Relaxed structures: R-3m Al4C3(0001) on P63mc GaN(0001)A

4 cells of Al4C3(0001) on 4 of GaN(0001)A, with [2-1-10] along [11-20]; the film is strained by −4.5% and −4.5% in the plane and +0.8% along its normal. The learned potential PET-MAD placed the film on the substrate, for up to three pairs of terminations. DFT then relaxed up to 6 Å on each side of the interface, with the rest of the substrate held and the rest of the film rigid, and the same atoms of each slab alone.

The interface (48 Al, 36 C, 36 Ga and 36 N atoms), relaxed in r2SCAN+rVV10:
156
Lattice="6.3647 0 0 -3.1824 5.512 0 0 0 61.44" pbc="T T F"
Ga 3.207 3.675 6.684
N 3.183 3.672 8.616
N 1.587 0.918 8.763
N 4.774 0.918 8.762
N -0.002 3.671 8.764
Ga -0.001 1.836 9.157
Ga 3.182 1.805 9.208
Ga -1.565 4.608 9.209
Ga 1.565 4.607 9.206
N 0.001 1.837 11.221
N 3.183 1.847 11.216
N -1.599 4.588 11.217
N 1.6 4.588 11.216
Ga 1.589 0.92 11.789
Ga 4.778 0.92 11.788
Ga 0.001 3.671 11.789
Ga 3.183 3.675 11.813
N 1.591 0.919 13.772
N 4.774 0.919 13.772
N 0 3.675 13.772
N 3.182 3.675 13.772
Ga 0 1.837 14.411
Ga 3.182 1.837 14.411
Ga -1.591 4.593 14.411
Ga 1.591 4.593 14.411
N 0 1.837 16.364
N 3.182 1.837 16.364
N -1.591 4.593 16.364
N 1.591 4.593 16.364
Ga 1.591 0.919 17.003
Ga 4.774 0.919 17.003
Ga 0 3.675 17.003
Ga 3.182 3.675 17.003
N 1.591 0.919 18.955
N 4.774 0.919 18.955
N 0 3.675 18.955
N 3.182 3.675 18.955
Ga 0 1.837 19.594
Ga 3.182 1.837 19.594
Ga -1.591 4.593 19.594
Ga 1.591 4.593 19.594
N 0 1.837 21.546
N 3.182 1.837 21.546
N -1.591 4.593 21.546
N 1.591 4.593 21.546
Ga 1.591 0.919 22.185
Ga 4.774 0.919 22.185
Ga 0 3.675 22.185
Ga 3.182 3.675 22.185
N 1.591 0.919 24.138
N 4.774 0.919 24.138
N 0 3.675 24.138
N 3.182 3.675 24.138
Ga 0 1.837 24.777
Ga 3.182 1.837 24.777
Ga -1.591 4.593 24.777
Ga 1.591 4.593 24.777
N -0.018 1.848 26.738
N 3.199 1.848 26.738
N -1.592 4.574 26.738
N 1.59 4.594 26.709
Ga 1.59 0.919 27.238
Ga 4.772 0.876 27.401
Ga 0.036 3.697 27.401
Ga 3.144 3.697 27.4
N 1.589 0.92 29.197
N 4.772 0.893 29.344
N 0.021 3.689 29.344
N 3.158 3.689 29.343
Ga -0.007 1.841 29.671
Ga 3.185 1.842 29.67
Ga -1.594 4.589 29.67
Al 4.769 0.784 31.376
Al 0.114 3.746 31.376
Al 3.061 3.745 31.375
Al 1.588 0.92 31.723
C -0.031 1.855 31.81
C 3.209 1.855 31.809
C -1.593 4.561 31.809
C 1.589 4.594 32.08
Al -0.05 1.867 33.751
Al 3.229 1.867 33.75
Al -1.593 4.539 33.75
Al 1.59 4.595 33.898
C 1.59 0.92 34.723
C 4.772 0.942 34.824
C -0.02 3.666 34.824
C 3.199 3.666 34.824
Al 0.021 0.015 35.794
Al 3.158 0.015 35.794
Al 1.59 2.732 35.794
Al -1.593 2.758 35.822
C -0.001 0.001 37.716
C 3.181 0.001 37.716
C -1.592 2.757 37.716
C 1.59 2.757 37.716
Al 1.59 0.92 38.076
Al 4.772 0.92 38.076
Al -0.001 3.676 38.076
Al 3.181 3.676 38.076
Al -0.001 0.001 39.903
Al 3.181 0.001 39.903
Al -1.592 2.757 39.903
Al 1.59 2.757 39.903
C 1.59 0.92 40.264
C 4.772 0.92 40.264
C -0.001 3.676 40.264
C 3.181 3.676 40.264
Al 1.59 0.92 42.171
Al 4.773 0.92 42.171
Al -0.001 3.676 42.171
Al 3.182 3.676 42.171
C -0.001 0.002 43.172
C 3.181 0.002 43.172
C -1.592 2.758 43.172
C 1.59 2.758 43.172
Al -0.001 1.839 44.174
Al 3.182 1.839 44.174
Al -1.592 4.595 44.174
Al 1.59 4.595 44.174
C -0.001 1.839 46.08
C 3.181 1.839 46.08
C -1.592 4.595 46.08
C 1.59 4.595 46.08
Al -0.001 0.001 46.44
Al 3.181 0.001 46.44
Al -1.592 2.757 46.44
Al 1.59 2.757 46.44
Al -0.001 1.839 48.267
Al 3.181 1.839 48.267
Al -1.592 4.595 48.267
Al 1.59 4.595 48.267
C -0.001 0.001 48.629
C 3.181 0.001 48.629
C -1.592 2.757 48.629
C 1.59 2.757 48.629
Al -1.587 2.755 50.535
Al 1.595 2.755 50.535
Al -3.178 5.511 50.535
Al 0.004 5.511 50.535
C 0.003 1.836 51.523
C 3.186 1.836 51.523
C -1.588 4.593 51.523
C 1.594 4.593 51.523
Al 1.595 0.92 52.551
Al 4.778 0.92 52.551
Al 0.004 3.676 52.551
Al 3.187 3.676 52.551
C 1.594 0.916 54.478
C 4.777 0.916 54.478
C 0.003 3.672 54.478
C 3.186 3.672 54.478
Al 0.003 1.835 54.791
Al 3.185 1.835 54.791
Al -1.588 4.591 54.791
Al 1.594 4.591 54.791

The strained slab of R-3m Al4C3(0001) alone (48 Al and 36 C atoms), relaxed in r2SCAN+rVV10:
84
Lattice="6.3647 0 0 -3.1824 5.512 0 0 0 38.4" pbc="T T F"
Al 1.587 0.926 7.602
Al 4.769 0.926 7.602
Al -0.004 3.682 7.602
Al 3.178 3.682 7.602
C -0.005 1.845 7.891
C 3.178 1.845 7.891
C -1.596 4.601 7.891
C 1.587 4.601 7.891
Al -0.005 1.845 9.818
Al 3.178 1.845 9.818
Al -1.596 4.601 9.818
Al 1.587 4.601 9.818
C 1.587 0.926 10.83
C 4.769 0.926 10.83
C -0.004 3.682 10.83
C 3.178 3.682 10.83
Al -0.004 0.008 11.833
Al 3.178 0.008 11.833
Al -1.596 2.764 11.833
Al 1.587 2.764 11.833
C -0.004 0.008 13.745
C 3.178 0.008 13.745
C -1.595 2.764 13.745
C 1.587 2.764 13.745
Al 1.587 0.926 14.105
Al 4.769 0.926 14.105
Al -0.004 3.682 14.105
Al 3.178 3.682 14.105
Al -0.004 0.008 15.932
Al 3.178 0.008 15.932
Al -1.595 2.764 15.932
Al 1.587 2.764 15.932
C 1.587 0.926 16.294
C 4.769 0.926 16.294
C -0.004 3.682 16.294
C 3.178 3.682 16.294
Al 1.587 0.927 18.2
Al 4.769 0.927 18.2
Al -0.004 3.683 18.2
Al 3.178 3.683 18.2
C -0.004 0.009 19.202
C 3.178 0.009 19.202
C -1.595 2.764 19.202
C 1.587 2.764 19.202
Al -0.004 1.846 20.203
Al 3.178 1.846 20.203
Al -1.595 4.602 20.203
Al 1.587 4.602 20.203
C -0.004 1.845 22.11
C 3.178 1.845 22.11
C -1.595 4.601 22.11
C 1.587 4.601 22.11
Al -0.004 0.008 22.47
Al 3.178 0.008 22.47
Al -1.595 2.764 22.47
Al 1.587 2.764 22.47
Al -0.004 1.845 24.297
Al 3.178 1.845 24.297
Al -1.595 4.601 24.297
Al 1.587 4.601 24.297
C -0.004 0.008 24.658
C 3.178 0.008 24.658
C -1.595 2.764 24.658
C 1.587 2.764 24.658
Al 0.001 0.006 26.565
Al 3.183 0.006 26.565
Al -1.59 2.762 26.565
Al 1.592 2.762 26.565
C 0 1.843 27.553
C 3.182 1.843 27.553
C -1.591 4.599 27.553
C 1.591 4.599 27.553
Al 1.592 0.927 28.581
Al 4.775 0.927 28.581
Al 0.001 3.683 28.581
Al 3.183 3.683 28.581
C 1.591 0.922 30.508
C 4.774 0.922 30.508
C 0 3.678 30.508
C 3.182 3.678 30.508
Al 0 1.841 30.82
Al 3.182 1.841 30.82
Al -1.592 4.597 30.82
Al 1.591 4.597 30.82

The interface (48 Al, 36 C, 36 Ga and 36 N atoms), relaxed in r2SCAN+rVV10:
156
Lattice="6.3647 0 0 -3.1824 5.512 0 0 0 60.48" pbc="T T F"
N 1.593 0.886 6.814
N -0.026 3.689 6.815
N 3.21 3.69 6.814
Ga 0.217 1.96 7.421
Ga 2.969 1.961 7.42
Ga 1.592 4.343 7.421
Ga -1.589 4.594 7.358
N -0.011 1.831 9.354
N 3.195 1.831 9.353
N -1.59 4.594 9.377
N 1.592 4.606 9.353
Ga 1.593 0.893 9.989
Ga 4.774 0.918 9.986
Ga -0.022 3.688 9.988
Ga 3.207 3.688 9.988
N 1.591 0.919 11.937
N 4.774 0.919 11.937
N 0 3.675 11.937
N 3.182 3.675 11.937
Ga 0 1.837 12.576
Ga 3.182 1.837 12.576
Ga -1.591 4.593 12.576
Ga 1.591 4.593 12.576
N 0 1.837 14.528
N 3.182 1.837 14.528
N -1.591 4.593 14.528
N 1.591 4.593 14.528
Ga 1.591 0.919 15.167
Ga 4.774 0.919 15.167
Ga 0 3.675 15.167
Ga 3.182 3.675 15.167
N 1.591 0.919 17.12
N 4.774 0.919 17.12
N 0 3.675 17.12
N 3.182 3.675 17.12
Ga 0 1.837 17.759
Ga 3.182 1.837 17.759
Ga -1.591 4.593 17.759
Ga 1.591 4.593 17.759
N 0 1.837 19.711
N 3.182 1.837 19.711
N -1.591 4.593 19.711
N 1.591 4.593 19.711
Ga 1.591 0.919 20.35
Ga 4.774 0.919 20.35
Ga 0 3.675 20.35
Ga 3.182 3.675 20.35
N 1.591 0.919 22.302
N 4.774 0.919 22.302
N 0 3.675 22.302
N 3.182 3.675 22.302
Ga 0 1.837 22.941
Ga 3.182 1.837 22.941
Ga -1.591 4.593 22.941
Ga 1.591 4.593 22.941
N 0.001 1.838 24.919
N 3.183 1.845 24.892
N -1.596 4.593 24.892
N 1.598 4.592 24.893
Ga 1.61 0.91 25.518
Ga 4.755 0.91 25.516
Ga 0.001 3.697 25.515
Ga 3.184 3.676 25.544
N 1.62 0.908 27.479
N 4.746 0.908 27.476
N 0 3.708 27.472
N 3.187 3.676 27.499
Ga -0.001 1.842 27.904
Ga 3.184 1.85 28.198
Ga -1.595 4.593 28.194
Ga 1.6 4.591 28.187
N -0.004 1.848 29.829
C 3.181 1.851 30.315
C -1.594 4.598 30.295
C 1.599 4.593 30.269
Al 1.559 0.942 30.531
Al 4.798 0.932 30.535
Al 0.004 3.654 30.539
Al 3.184 3.686 30.519
C -0.007 1.84 31.329
Al 3.2 1.647 32.808
Al -1.398 4.71 32.821
Al 1.42 4.718 32.831
Al 0.013 1.858 33.135
C 3.194 3.695 33.591
C 1.604 0.941 34.022
C 4.791 0.943 34.033
C 0.013 3.687 34.035
Al -1.611 2.793 34.924
Al 1.64 2.793 34.922
Al -3.168 5.495 34.922
Al 3.195 0.023 34.985
C 0.015 0.022 36.855
C 3.197 0.022 36.855
C -1.577 2.778 36.855
C 1.606 2.778 36.855
Al 1.606 0.941 37.215
Al 4.788 0.941 37.215
Al 0.015 3.697 37.215
Al 3.197 3.697 37.215
Al 0.015 0.022 39.042
Al 3.197 0.022 39.042
Al -1.576 2.778 39.042
Al 1.606 2.778 39.042
C 1.606 0.941 39.403
C 4.788 0.941 39.403
C 0.015 3.697 39.403
C 3.197 3.697 39.403
Al 1.606 0.941 41.31
Al 4.788 0.941 41.31
Al 0.015 3.697 41.31
Al 3.197 3.697 41.31
C 0.015 0.023 42.311
C 3.197 0.023 42.311
C -1.576 2.779 42.311
C 1.606 2.779 42.311
Al 0.015 1.86 43.313
Al 3.198 1.86 43.313
Al -1.576 4.616 43.313
Al 1.606 4.616 43.313
C 0.015 1.86 45.22
C 3.197 1.86 45.22
C -1.577 4.616 45.22
C 1.606 4.616 45.22
Al 0.015 0.022 45.58
Al 3.197 0.022 45.58
Al -1.576 2.778 45.58
Al 1.606 2.778 45.58
Al 0.015 1.86 47.407
Al 3.197 1.86 47.407
Al -1.576 4.616 47.407
Al 1.606 4.616 47.407
C 0.015 0.022 47.768
C 3.197 0.022 47.768
C -1.577 2.778 47.768
C 1.606 2.778 47.768
Al 0.02 0.02 49.675
Al 3.202 0.02 49.675
Al -1.571 2.776 49.675
Al 1.611 2.776 49.675
C 0.019 1.857 50.662
C 3.201 1.857 50.662
C -1.572 4.614 50.662
C 1.61 4.614 50.662
Al 1.611 0.941 51.691
Al 4.794 0.941 51.691
Al 0.02 3.697 51.691
Al 3.202 3.697 51.691
C 1.61 0.937 53.618
C 4.793 0.937 53.618
C 0.019 3.693 53.618
C 3.201 3.693 53.618
Al 0.019 1.856 53.93
Al 3.201 1.856 53.93
Al -1.573 4.612 53.93
Al 1.61 4.612 53.93
